Relaxed surfaces of KSb4Hf5Ta3S24 (P312)

Miller indices refer to the conventional cell with roughly a = 12.9 Å, c = 7.5 Å. A slab's termination, or an adsorbate's site, needn't be the most stable one. Unless it was free, the lattice is the bulk crystal's, which may come from another functional.

A (0001) slab (20 Hf, 4 K, 96 S, 16 Sb and 12 Ta atoms), relaxed in r2SCAN:
148
Lattice="12.8828 0 0 0 22.3136 0 0 0 30.6951" pbc="T T F"
K 0.006 22.295 7.98
S 7.665 9.167 10.04
S 4.096 11.083 10.045
S 7.423 5.552 10.113
S 4.301 7.556 10.131
S 10.773 7.574 10.118
S 1.172 9.181 10.112
S 10.6 11.109 10.118
S 1.106 13.117 10.102
S 7.542 13.239 10.061
S 10.787 14.82 10.123
S 7.588 1.928 10.192
S 1.083 1.98 10.225
S 4.346 3.607 10.172
S 10.877 3.602 10.219
S 0.917 5.5 10.187
S 4.396 14.82 10.161
S 7.374 16.714 10.172
S 0.98 16.763 10.18
S 4.327 18.772 10.244
S 10.767 18.767 10.245
S 1.209 20.391 10.245
S 7.659 20.357 10.246
S 10.633 22.244 10.238
S 4.167 22.244 10.259
Sb 6.442 11.154 11.342
Hf 6.457 7.45 11.505
Ta 3.162 9.302 11.481
Ta 9.696 9.251 11.467
Hf 3.207 12.991 11.511
Hf 9.642 13.022 11.521
Ta 6.47 14.916 11.524
Hf 3.238 1.863 11.635
Hf 9.682 1.871 11.647
Hf 6.439 3.726 11.617
Sb 9.58 5.548 11.579
Sb 3.292 5.579 11.603
Hf 0.005 7.455 11.583
Sb 12.855 11.226 11.556
Hf 0.01 14.871 11.588
Sb 3.186 16.667 11.631
Sb 9.745 16.679 11.607
Hf 0.005 18.586 11.649
Hf 6.442 18.573 11.649
Sb 0.009 0 11.673
Sb 6.454 0.091 11.651
Ta 0.005 3.82 11.655
Ta 3.306 20.409 11.715
Ta 9.59 20.404 11.69
S 8.559 7.611 12.94
S 5.274 9.281 12.861
S 2.292 11.09 12.939
S 8.645 11.081 12.866
S 5.392 13.096 12.875
S 2.031 3.639 13.023
S 11.961 5.539 13.029
S 5.495 5.635 13.016
S 2.132 7.642 12.967
S 11.64 9.196 12.953
S 11.716 13.09 12.996
S 2.114 14.723 13.024
S 8.463 14.752 12.976
S 5.553 16.632 13.022
S 5.317 1.969 13.088
S 11.811 2.02 13.07
S 8.549 3.647 13.06
S 11.924 16.721 13.068
S 2.13 18.743 13.059
S 8.57 18.751 13.08
S 5.256 20.34 13.095
S 11.695 20.366 13.08
S 2.296 22.257 13.082
S 8.752 22.265 13.059
K 6.44 11.155 15.246
K 0.001 22.311 15.449
S 7.4 5.565 17.627
S 4.311 7.586 17.636
S 10.754 7.594 17.616
S 1.185 9.184 17.601
S 7.629 9.209 17.615
S 4.145 11.1 17.613
S 10.572 11.108 17.636
S 1.125 13.126 17.608
S 7.513 13.177 17.625
S 10.776 14.804 17.635
S 7.609 1.933 17.699
S 4.328 3.566 17.671
S 10.861 3.595 17.719
S 0.888 5.475 17.674
S 4.41 14.796 17.672
S 7.363 16.696 17.666
S 0.947 16.792 17.679
S 4.309 18.799 17.728
S 7.684 20.353 17.742
S 1.05 1.939 17.82
S 10.766 18.768 17.755
S 1.168 20.438 17.834
S 4.149 22.247 17.756
S 10.679 22.238 17.829
Hf -0.001 7.416 19.046
Hf 6.436 7.43 19.046
Ta 9.734 9.247 19.005
Ta 3.136 9.252 18.98
Sb 6.433 11.157 19.022
Sb 12.87 11.248 19.044
Hf 9.643 13.028 19.048
Ta 6.436 14.977 19.041
Sb 6.469 0.069 19.139
Hf 6.432 3.714 19.107
Sb 3.255 5.51 19.064
Sb 9.579 5.522 19.088
Hf 3.204 13.02 19.06
Hf 0.003 14.883 19.079
Sb 3.15 16.736 19.093
Sb 9.744 16.705 19.116
Hf 6.436 18.612 19.112
Hf 3.235 1.834 19.184
Hf 9.683 1.866 19.174
Ta 12.854 3.76 19.171
Hf 12.867 18.607 19.19
Ta 9.628 20.408 19.228
Ta 3.279 20.459 19.214
Sb 0 22.311 19.353
S 5.232 9.234 20.45
S 11.665 9.2 20.449
S 2.275 11.087 20.436
S 2.045 3.664 20.534
S 5.461 5.607 20.515
S 11.95 5.558 20.523
S 2.114 7.615 20.451
S 8.557 7.611 20.45
S 8.691 11.087 20.457
S 5.358 13.137 20.47
S 11.737 13.085 20.503
S 2.096 14.763 20.523
S 8.447 14.758 20.476
S 5.525 16.657 20.508
S 5.335 1.96 20.593
S 11.782 2.082 20.634
S 8.537 3.663 20.572
S 11.901 16.708 20.582
S 2.141 18.713 20.564
S 8.551 18.731 20.577
S 5.27 20.338 20.583
S 8.724 22.266 20.577
S 11.659 20.323 20.655
S 2.345 22.24 20.65
K 6.435 11.138 22.715

A (2-1-11) slab (15 Hf, 3 K, 72 S, 12 Sb and 9 Ta atoms), relaxed in r2SCAN with the first 37 atoms held:
111
Lattice="14.941 0 0 -1.7211 14.8416 0 0 0 28.2516" pbc="T T F"
S 9.632 2.412 12.708
S 1.284 9.92 12.685
S 6.84 4.752 12.837
S -1.408 12.182 12.812
Sb 0 0 12.912
Hf 12.166 2.471 12.912
S -0.21 2.671 12.919
Hf 9.387 4.947 12.912
S 3.9 7.336 12.907
Sb 6.675 7.363 12.912
Hf 3.833 9.894 12.912
S 6.382 10.122 12.916
Ta 1.117 12.314 12.912
S 10.542 14.742 12.904
S 9.287 7.499 12.986
S 0.956 14.836 13.011
S 11.934 4.995 13.115
S 3.514 12.423 13.138
S 4.043 4.643 15.167
S 10.676 12.073 15.162
Sb 9.387 2.217 15.306
S 1.376 6.904 15.288
Ta 3.833 7.16 15.31
S 13.32 9.509 15.276
S 7.985 14.302 15.28
S 6.7 2.075 15.365
S 12.074 2.141 15.44
K 1.916 2.152 15.364
Hf 6.608 4.625 15.366
Sb 0.991 9.565 15.422
S 3.766 9.566 15.448
Hf 13.22 12.048 15.362
S 0.822 12.25 15.363
Ta 10.382 14.512 15.418
S 9.141 4.818 15.452
S 6.29 7.149 15.567
S 12.906 14.594 15.561
S 12.875 6.125 7.703
S 4.372 13.304 7.883
Sb 9.418 10.604 7.988
S 9.195 13.093 7.994
S 3.409 0.49 8.071
S 0.034 3.47 8.145
Sb 3.085 3.46 8.11
S 10.1 7.755 8.078
S 12.043 10.521 8.075
S 6.602 10.718 8.122
S 5.53 3.358 8.222
S 2.598 5.927 8.158
Hf 5.852 0.949 8.603
S 8.316 0.887 8.626
Hf 6.806 13.323 8.575
Hf 0.238 6.049 8.689
Ta 12.442 8.3 8.704
S -0.15 8.469 8.985
S 0.256 0.434 10.226
S 6.863 7.783 10.246
K 11.371 12.75 10.338
Hf 2.808 0.37 10.402
S 12.482 2.603 10.39
Ta 0.037 2.92 10.364
S 9.483 5.166 10.399
Hf 9.404 7.725 10.413
S 4.11 9.997 10.378
Ta 6.488 10.192 10.419
Sb 3.85 12.805 10.425
S 9.115 10.319 10.48
S 1.136 12.643 10.483
S 2.525 2.941 10.582
Sb 12.105 5.204 10.555
S 5.356 0.556 10.945
S 6.524 12.706 10.899
S -0.046 5.3 10.995
S 11.921 8.023 10.953
S 4.172 1.579 17.437
S 0.994 4.242 17.444
S 10.605 9.024 17.405
S 7.601 11.596 17.43
Sb 3.858 4.348 17.737
S 13.379 6.651 17.78
S 3.626 6.966 17.833
Hf 13.167 9.22 17.816
Sb 10.518 11.693 17.792
S 5.053 14.163 17.773
Hf 7.669 14.19 17.816
S 10.213 14.421 17.828
Ta 6.655 1.823 17.886
S 6.47 4.343 17.936
Hf 1.034 6.801 17.883
S 13.086 11.781 17.911
S 9.037 1.845 18.081
S 0.746 9.278 18.071
S 1.177 1.405 19.617
Ta 0.898 3.777 19.729
Ta 7.476 11.249 19.688
Hf 3.614 1.362 19.79
Hf 10.172 8.72 19.757
S 7.666 8.848 19.964
S 6.155 1.807 20.186
S 1.112 6.184 20.243
S 7.698 13.583 20.223
S 13.674 3.759 20.348
S 10.489 6.348 20.275
Sb 12.962 6.453 20.259
S 12.626 9.121 20.277
S 5.209 11.254 20.279
Sb 4.726 13.767 20.274
K 5.551 6.536 20.395
S 9.868 11.156 20.418
S 2.26 13.865 20.388
S 3.29 3.745 20.576

A (0001) slab (10 Hf, 2 K, 48 S, 8 Sb and 6 Ta atoms), relaxed in r2SCAN with the first 25 atoms held:
74
Lattice="12.8828 0 0 -6.4414 11.1568 0 0 0 28.3603" pbc="T T F"
K 0 0 13.013
S 7.577 1.947 15.348
S 4.339 3.621 15.348
S 7.408 5.589 15.348
S 1.076 2.003 15.379
S -2.025 3.623 15.392
S 0.914 5.518 15.373
S -2.12 7.606 15.373
S 4.316 7.592 15.392
S -5.245 9.223 15.379
S 1.206 9.19 15.373
S -2.291 11.099 15.392
S 4.169 11.087 15.379
Sb 0 0 16.796
Sb 6.441 0.087 16.796
Hf 3.218 1.858 16.796
Hf 9.665 1.858 16.796
Hf 6.441 3.719 16.796
Ta 0 3.801 16.796
Sb 3.296 5.535 16.796
Sb 9.586 5.535 16.796
Hf 0 7.438 16.796
Hf 6.441 7.441 16.796
Ta -3.15 9.256 16.796
Ta 3.15 9.256 16.796
S 1.103 2.057 8.029
S -5.211 9.173 8.029
S 4.109 11.083 8.029
S 7.544 1.935 8.083
S -2.041 3.649 8.113
S 4.345 3.656 8.083
S 0.941 5.545 8.105
S 7.435 5.566 8.083
S -2.11 7.569 8.105
S 4.302 7.565 8.113
S 1.168 9.199 8.105
S -2.261 11.1 8.113
Sb 0 0 9.303
Hf 9.652 1.835 9.487
Hf 3.205 1.881 9.487
Hf 6.441 3.719 9.535
Ta 0.021 3.78 9.455
Hf 6.468 7.441 9.487
Ta -3.178 9.249 9.455
Ta 3.157 9.285 9.455
Sb 6.423 0.072 9.555
Sb 9.609 5.527 9.555
Sb 3.292 5.558 9.555
Hf 0 7.438 9.566
S -1.056 1.963 10.844
S 5.269 9.261 10.844
S -4.213 11.09 10.844
S 2.013 3.606 10.93
S -4.325 7.61 10.93
S 2.312 11.098 10.93
S 5.275 1.958 10.98
S 8.55 3.589 10.98
S -0.887 5.491 10.95
S 5.499 5.61 10.98
S 2.129 7.643 10.95
S -1.242 9.18 10.95
S -1.084 2.009 18.239
S 2.023 3.616 18.213
S -0.909 5.519 18.229
S -4.321 7.597 18.213
S 2.117 7.61 18.229
S -1.208 9.185 18.229
S 5.244 9.214 18.239
S -4.16 11.091 18.239
S 2.298 11.1 18.213
S 5.303 1.95 18.253
S 8.542 3.618 18.253
S 5.479 5.589 18.253
K 0 0 20.432

A (11-20) slab (10 Hf, 2 K, 48 S, 8 Sb and 6 Ta atoms), relaxed in r2SCAN with the first 25 atoms held:
74
Lattice="7.5676 0 0 0 22.3136 0 0 0 27.6238" pbc="T T F"
Sb 0 0 12.197
K 3.784 0 12.197
Hf 0 3.716 12.197
Hf 0 7.438 12.197
Sb 0 11.069 12.197
Hf 0 14.876 12.197
Ta 0 18.513 12.197
S 6.144 16.796 13.111
S 6.119 5.568 13.163
S 6.119 9.21 13.332
S 6.15 20.311 13.273
S 6.15 1.933 13.393
S 6.144 13.124 13.402
S 1.404 18.691 14.221
S 1.404 3.565 14.322
S 1.449 7.536 14.299
S 1.423 14.707 14.317
S 1.418 0.069 14.469
S 1.404 11.215 14.488
Sb 0 5.622 15.342
Ta 0 13.057 15.346
Hf 0 9.299 15.42
Hf 0 20.456 15.415
Ta 0 1.9 15.488
Sb 0 16.779 15.493
S 1.374 7.525 7.783
S 1.272 18.646 7.772
S 1.247 3.505 7.852
S 1.315 14.732 7.881
S 1.598 0.059 8.127
S 1.666 11.295 8.084
Sb 0.082 5.76 8.905
Sb 0.122 16.753 8.865
Ta 0.501 1.876 9.22
Hf 0.549 9.355 9.174
Hf 0.464 20.461 9.184
Ta 0.58 13.015 9.279
S 6.355 0.008 9.766
S 6.452 11.203 9.767
S 6.296 3.269 10.129
S 6.3 7.796 10.076
S 6.335 14.43 10.126
S 6.292 18.88 10.217
S 1.39 5.588 11.075
S 1.392 16.77 11.107
S 1.725 2.041 11.198
S 1.69 9.22 11.303
S 1.754 13.164 11.251
S 1.648 20.25 11.284
S 5.831 3.549 16.172
S 5.777 7.537 16.217
S 5.862 14.776 16.186
S 5.833 18.672 16.217
S 6.162 0.059 16.425
S 6.108 11.2 16.424
S 1.109 2.298 17.479
S 1.072 13.308 17.509
S 1.138 20.077 17.533
S 1.042 8.878 17.619
S 1.007 16.695 17.905
K 3.39 11.104 18.112
S 0.894 5.687 18.159
Ta 6.714 7.38 18.326
Hf 6.775 3.798 18.388
Hf 6.789 14.946 18.404
Hf 6.862 18.588 18.407
Sb 7.144 11.204 18.734
Sb 7.189 22.292 18.802
S 5.373 5.703 19.242
S 5.594 16.739 19.466
S 5.813 9.17 19.581
S 5.753 13.024 19.624
S 5.973 1.976 19.745
S 5.912 20.428 19.728

A (11-21) slab (15 Hf, 3 K, 72 S, 12 Sb and 9 Ta atoms), relaxed in r2SCAN with the first 56 atoms held:
111
Lattice="14.941 0 0 -1.7211 14.8416 0 0 0 32.096" pbc="T T F"
Sb 12.099 5.262 12.627
Ta 6.549 10.209 12.631
Hf 2.775 0.322 12.683
Ta 0 2.857 12.739
Hf 9.387 7.745 12.687
K 11.303 12.69 12.685
Sb 3.833 12.756 12.743
S 4.475 2.097 13.334
S 1.509 4.652 13.297
S 8.146 12.051 13.308
S 11.137 9.492 13.399
S 13.834 7.235 13.519
S 5.546 14.598 13.462
S 1.035 1.249 14.303
S 7.637 8.679 14.326
S 13.432 3.644 14.446
S 5.098 11.083 14.429
S 10.508 6.35 14.506
S 2.12 13.709 14.476
Hf 5.554 0.644 15.138
Sb 2.842 3.06 15.138
Hf 0 5.591 15.138
Ta 12.225 8.01 15.138
Sb 9.387 10.538 15.138
Hf 6.612 13.01 15.138
S 7.121 2.551 15.799
S 1.761 7.315 15.829
S 13.676 9.907 15.769
S 8.352 14.737 15.846
S 11.033 12.491 15.949
S 4.433 5.064 15.972
S 13.18 6.501 16.756
S 4.912 13.886 16.813
S 3.987 1.549 16.942
S 10.628 8.921 16.876
S 1.107 4.2 16.978
S 7.741 11.597 16.968
Sb 8.266 0.959 17.533
Ta 2.716 5.906 17.536
Hf 5.554 3.442 17.592
K 7.471 8.387 17.59
Sb 0 8.453 17.648
Hf 12.162 10.86 17.588
Ta 9.387 13.396 17.644
S 12.617 0.349 18.202
S 4.313 7.748 18.213
S -1.079 12.635 18.239
S 7.304 5.189 18.304
S 10.001 2.932 18.424
S 1.713 10.295 18.367
S 3.804 4.375 19.231
S 10.422 11.787 19.208
S 1.265 6.78 19.334
S 6.675 2.047 19.411
S 13.228 9.406 19.381
S 7.878 14.182 19.351
K 1.961 2.189 7.717
S 13.856 1.596 8.373
S 11.323 4.305 8.37
S 8.289 6.452 8.37
S 5.345 8.994 8.397
S 3.127 12.091 8.382
S 0.102 13.895 8.426
Sb 6.701 7.487 9.932
Sb 0.029 0.104 10.032
Hf 12.521 2.967 9.974
Hf 9.785 5.381 9.999
Hf 4.222 10.453 9.951
Ta 1.587 12.886 9.958
S 1.603 1.866 10.923
S 11.205 7.111 10.918
S 2.867 14.584 10.882
S 14.125 4.479 10.958
S 8.208 9.298 10.98
S 5.873 11.916 10.958
S 2.056 10.858 11.212
S 10.563 3.424 11.523
S -0.15 13.196 11.757
S 13.258 1.29 11.872
S 8.137 5.806 11.86
S 4.827 8.843 11.882
Hf 11.132 1.326 20.041
Ta 8.416 3.815 20.022
Hf 2.832 8.761 20.038
Sb 12.246 13.623 20.031
Sb 5.488 6.154 20.079
Hf 0.034 11.212 20.062
S 9.631 5.691 20.698
S 12.986 2.732 20.79
S 4.677 10.155 20.792
S 1.326 13.182 20.824
S 0.556 0.685 21.141
S 7.225 8.133 21.144
S 9.481 2.343 21.758
S 6.639 4.393 21.765
S 1.193 9.72 21.798
S 13.174 11.879 21.82
S 3.628 7.053 21.875
S 10.222 14.498 21.901
Ta 13.506 1.181 22.62
Sb 11.109 4.117 22.649
Hf 7.97 6.228 22.644
Ta 5.204 8.6 22.627
Sb 2.675 11.609 22.625
Hf -0.364 13.649 22.688
S 4.183 9.942 24.142
S 14.762 0.01 24.236
S 12.46 2.592 24.159
S 9.582 5.269 24.205
S 6.411 7.288 24.203
S 1.176 12.631 24.286

A (11-21) slab (25 Hf, 5 K, 120 S, 20 Sb and 15 Ta atoms), relaxed in r2SCAN with the first 56 atoms held:
185
Lattice="14.941 0 0 -1.7211 14.8416 0 0 0 41.9062" pbc="T T F"
Sb 8.266 0.959 17.533
Ta 2.716 5.906 17.536
Hf 5.554 3.442 17.592
K 7.471 8.387 17.59
Sb 0 8.453 17.648
Hf 12.162 10.86 17.588
Ta 9.387 13.396 17.644
S 12.617 0.349 18.202
S 4.313 7.748 18.213
S -1.079 12.635 18.239
S 7.304 5.189 18.304
S 10.001 2.932 18.424
S 1.713 10.295 18.367
S 3.804 4.375 19.231
S 10.422 11.787 19.208
S 1.265 6.78 19.334
S 6.675 2.047 19.411
S 13.228 9.406 19.381
S 7.878 14.182 19.351
Hf 11.108 1.288 20.043
Ta 8.392 3.707 20.043
Sb 5.554 6.235 20.043
Hf 2.779 8.707 20.043
Hf 0 11.183 20.043
Sb 12.229 13.598 20.043
S 12.869 3.012 20.734
S 9.843 5.604 20.674
S 1.567 13.089 20.705
S 4.519 10.434 20.751
S 0.6 0.761 20.878
S 7.2 8.188 20.854
S 9.348 2.198 21.661
S 1.079 9.583 21.718
S 6.795 4.618 21.781
S 13.374 12.087 21.847
S 3.908 7.294 21.873
S 10.494 14.739 21.883
Ta 13.824 1.603 22.441
Sb 2.712 11.497 22.438
K 3.638 4.084 22.495
Hf 8.329 6.557 22.493
Ta 5.554 9.092 22.549
Hf 0 13.981 22.497
Sb 11.108 4.149 22.553
S 0.48 3.445 23.118
S 10.029 8.332 23.144
S 7.063 10.887 23.107
S 3.471 0.885 23.209
S 12.821 5.992 23.273
S 4.447 13.471 23.329
S 14.912 0.072 24.136
S 6.589 7.484 24.113
S 12.373 2.476 24.24
S 9.395 5.103 24.286
S 4.045 9.879 24.256
S 1.121 12.586 24.316
K 2.204 2.492 7.728
S 8.532 6.746 8.12
S 5.596 9.335 8.135
S 14.068 1.818 8.196
S 11.58 4.583 8.165
S 3.511 12.553 8.219
S 0.333 14.135 8.239
Sb 6.883 7.739 9.642
Hf 4.431 10.751 9.695
Ta 1.82 13.093 9.746
Sb 0.194 0.259 9.816
Hf 12.677 3.165 9.783
Hf 9.977 5.596 9.753
S 2.164 10.934 10.738
S 11.349 7.302 10.802
S 8.35 9.494 10.813
S 1.697 1.98 10.851
S 14.251 4.605 10.899
S 6.05 12.141 10.897
S 3.008 14.761 10.854
S 10.667 3.615 11.255
S 0.022 13.255 11.53
S 13.279 1.401 11.637
S 8.234 5.954 11.561
S 4.929 9.039 11.601
Sb 12.181 5.449 12.492
Hf 9.428 7.845 12.495
Ta 6.638 10.326 12.45
Hf 2.85 0.352 12.562
Ta -0.048 2.881 12.684
Sb 4.013 12.848 12.736
K 12.097 13.239 13.062
S 1.564 4.614 13.282
S 8.295 12.15 13.291
S 4.477 2.175 13.357
S 11.195 9.621 13.351
S 5.589 14.656 13.447
S 13.905 7.314 13.499
S 0.973 1.182 14.076
S 7.636 8.738 14.062
S 13.421 3.694 14.323
S 10.533 6.458 14.337
S 5.194 11.144 14.323
S 2.164 13.747 14.382
Sb 9.454 10.605 15.018
Hf 0.045 5.645 15.095
Ta 12.241 8.082 15.111
Hf 6.713 13.045 15.137
Hf 5.551 0.679 15.151
Sb 2.839 3.073 15.159
S 7.125 2.564 15.794
S 1.792 7.328 15.807
S 13.703 9.949 15.763
S 8.392 14.784 15.843
S 4.399 5.012 15.918
S 11.043 12.489 15.931
S 13.178 6.498 16.674
S 10.665 8.909 16.828
S 4.932 13.879 16.756
S 7.751 11.618 16.934
S 4.001 1.527 16.956
S 1.07 4.237 16.965
Sb 1.739 1.957 24.959
Hf 13.907 4.422 24.966
Hf 11.118 6.883 24.952
Sb 8.406 9.316 24.969
Hf 5.568 11.846 24.962
Ta 2.854 14.275 24.954
S 6.036 1.313 25.507
S 0.72 6.14 25.547
S 12.633 8.83 25.568
S 7.349 13.51 25.618
S 3.401 3.877 25.667
S 9.977 11.274 25.776
S 12.237 5.34 26.645
S 3.832 12.783 26.589
S 3.006 0.343 26.694
S 0.101 3.039 26.777
S 9.528 7.755 26.754
S 6.628 10.423 26.797
Hf 4.557 2.299 27.349
Sb 13.877 7.298 27.293
Ta 1.776 4.87 27.384
Hf 11.08 9.636 27.414
Ta 8.27 12.088 27.402
Sb 5.634 14.716 27.411
K 13.036 14.74 27.518
S 3.317 6.656 27.766
S 6.29 4.1 27.86
S 12.772 11.499 28.027
S 9.914 13.905 27.983
S 9.109 1.764 28.062
S 0.706 9.317 28.066
S 2.837 3.288 28.925
S 9.305 10.553 29.023
S 0.34 5.744 29.091
S 6.866 13.133 29.141
S 5.707 0.928 29.154
S 12.396 8.362 29.184
Sb 4.728 5.161 29.646
Hf 1.92 7.737 29.641
Hf 7.449 2.749 29.713
Ta -0.844 10.212 29.685
Hf 10.198 0.259 29.757
Sb 11.066 12.4 29.864
S 3.798 9.162 30.276
S 0.334 12.127 30.262
S 12.078 1.649 30.429
S 8.786 4.735 30.387
S 6.294 7.089 30.619
S 12.788 14.385 30.713
S 0.332 8.781 31.4
S 8.602 1.312 31.504
S 5.686 3.502 31.486
S 2.774 6.139 31.546
S 12.41 10.696 31.532
S 9.235 13.458 31.675
Ta 4.368 7.678 32.144
Sb 10.119 3.208 32.23
Hf 7.128 5.287 32.244
Sb 1.965 10.593 32.172
Ta 12.583 0.146 32.303
Hf -1.248 12.604 32.288
S 3.382 9.152 33.674
S 11.629 1.555 33.791
S 5.672 6.598 33.78
S 0.484 11.752 33.772
S 12.188 13.746 33.847
S 8.662 4.309 33.872
